Relaxed point defects in Ge4TeSe3 (Pmn21)

Each is one defect in a periodic cell, named by the atoms that it adds and removes. Nearby atoms may have rearranged, and its site needn't be the most stable one. Unless it was free, the lattice is the bulk crystal's, which may come from another functional.

Ge in place of one Se atom (Ge33Se23Te8), loosely relaxed in r2SCAN+rVV10:
64
Lattice="0 0 -11.6452 11.4305 0 -5.8226 0 -11.6346 -5.8226" pbc="T T T"
Ge 11.413 -7.257 -20.692
Ge 8.464 -9.954 -20.587
Te 11.428 -10.127 -20.218
Ge 8.673 -7.456 -17.668
Ge 5.883 -10.21 -17.65
Se 2.795 -10.074 -17.292
Se 8.495 -10.028 -17.331
Te 5.68 -7.199 -17.333
Se 11.4 -7.184 -17.273
Se 8.481 -4.229 -17.329
Se 11.356 -1.375 -17.293
Ge 8.462 -10.021 -14.764
Ge 11.377 -1.431 -14.765
Ge 2.873 -9.992 -14.737
Ge 11.416 -7.276 -14.699
Ge 2.829 -4.168 -14.743
Ge 8.469 -4.154 -14.739
Ge 5.715 -7.038 -14.584
Ge 5.687 -1.245 -14.617
Se 5.74 -10.249 -14.39
Te 11.395 -10.202 -14.404
Se 2.725 -7.389 -14.401
Se 8.545 -7.401 -14.426
Se 5.712 -4.437 -14.411
Te 11.419 -4.356 -14.412
Se 8.545 -1.549 -14.419
Ge 8.873 -7.488 -11.886
Ge 5.908 -10.202 -11.83
Ge 2.814 -7.471 -11.826
Ge 5.884 -4.41 -11.837
Ge 2.795 -1.679 -11.834
Ge 8.68 -1.644 -11.847
Ge 0.178 -10.393 -11.625
Ge 0.183 -4.613 -11.635
Se 2.777 -10.048 -11.468
Se 8.529 -10.01 -11.521
Te 5.675 -7.201 -11.511
Se 2.78 -4.25 -11.482
Se 8.476 -4.201 -11.528
Te 5.642 -1.381 -11.52
Se 11.384 -1.335 -11.493
Ge 8.451 -4.188 -8.956
Ge 11.423 -1.461 -8.952
Ge 2.881 -9.972 -8.904
Ge 2.893 -4.156 -8.913
Ge 5.706 -7.077 -8.776
Ge 5.717 -1.25 -8.76
Se 5.708 -10.23 -8.58
Se 2.867 -7.376 -8.567
Se 8.531 -7.36 -8.576
Se 5.728 -4.417 -8.556
Te 11.398 -4.382 -8.588
Se 2.845 -1.574 -8.582
Se 8.539 -1.578 -8.57
Ge 2.753 -7.506 -6.023
Ge 5.874 -4.388 -5.983
Ge 2.802 -1.684 -6.023
Ge 8.689 -1.65 -5.998
Ge 0.177 -10.253 -5.831
Ge 0.012 -7.326 -5.774
Ge 0.161 -4.784 -5.848
Se 2.69 -4.277 -5.669
Te 5.643 -1.385 -5.7
Se 2.837 -1.554 -2.756

Ge in place of one Se atom (Ge33Se23Te8, charge -1, atomic moments summing to 0.7 μB), relaxed in r2SCAN+rVV10:
64
Lattice="0 0 -11.6452 11.4305 0 -5.8226 0 -11.6346 -5.8226" pbc="T T T"
Ge 8.48 -10.013 -20.57
Te 11.418 -10.187 -20.261
Ge 5.636 -10.226 -17.689
Ge 8.66 -7.502 -17.629
Ge 2.909 -10.232 -17.407
Se 8.51 -10.026 -17.321
Te 5.608 -7.227 -17.348
Se 11.372 -7.227 -17.295
Se 8.49 -4.196 -17.336
Se 11.415 -1.374 -17.315
Ge 2.911 -9.997 -14.847
Ge 8.453 -9.979 -14.782
Ge 0.007 -7.28 -14.777
Ge 8.469 -4.186 -14.768
Ge 11.401 -7.274 -14.74
Ge 2.887 -4.129 -14.704
Ge 5.641 -7.082 -14.606
Ge 5.695 -1.247 -14.599
Se 5.666 -10.258 -14.398
Te 11.391 -10.193 -14.411
Se 2.853 -7.368 -14.414
Se 8.52 -7.392 -14.407
Se 5.713 -4.426 -14.399
Te 11.412 -4.359 -14.409
Se 8.529 -1.578 -14.414
Ge 5.855 -10.203 -11.815
Ge 2.82 -7.509 -11.841
Ge 8.68 -7.484 -11.836
Ge 5.862 -4.394 -11.83
Ge 8.68 -1.635 -11.843
Ge 2.849 -1.433 -11.844
Ge 0.19 -10.387 -11.652
Ge 0.245 -4.622 -11.613
Se 2.775 -10.064 -11.463
Se 8.468 -10.028 -11.501
Te 5.659 -7.21 -11.518
Se 11.391 -7.183 -11.493
Se 2.775 -4.263 -11.477
Se 8.484 -4.202 -11.512
Te 5.686 -1.396 -11.515
Se 11.377 -1.372 -11.479
Ge 2.87 -4.173 -8.948
Ge 8.472 -4.191 -8.939
Ge 11.402 -1.452 -8.938
Ge 0.002 -1.435 -8.95
Ge 2.883 -9.949 -8.829
Ge 5.708 -7.082 -8.771
Ge 5.685 -1.257 -8.787
Se 5.706 -10.243 -8.595
Se 2.831 -7.375 -8.6
Se 8.534 -7.401 -8.567
Se 5.727 -4.444 -8.576
Te 11.416 -4.368 -8.578
Se 2.851 -1.551 -8.599
Se 8.552 -1.581 -8.591
Ge 2.826 -7.682 -6.042
Ge 5.875 -4.409 -6.008
Ge 2.812 -1.643 -6.017
Ge 8.686 -1.636 -6.024
Ge 0.401 -10.462 -5.852
Ge 0.213 -4.61 -5.809
Te 5.657 -1.391 -5.695
Se 2.783 -4.216 -5.628
Se 2.852 -1.498 -2.754
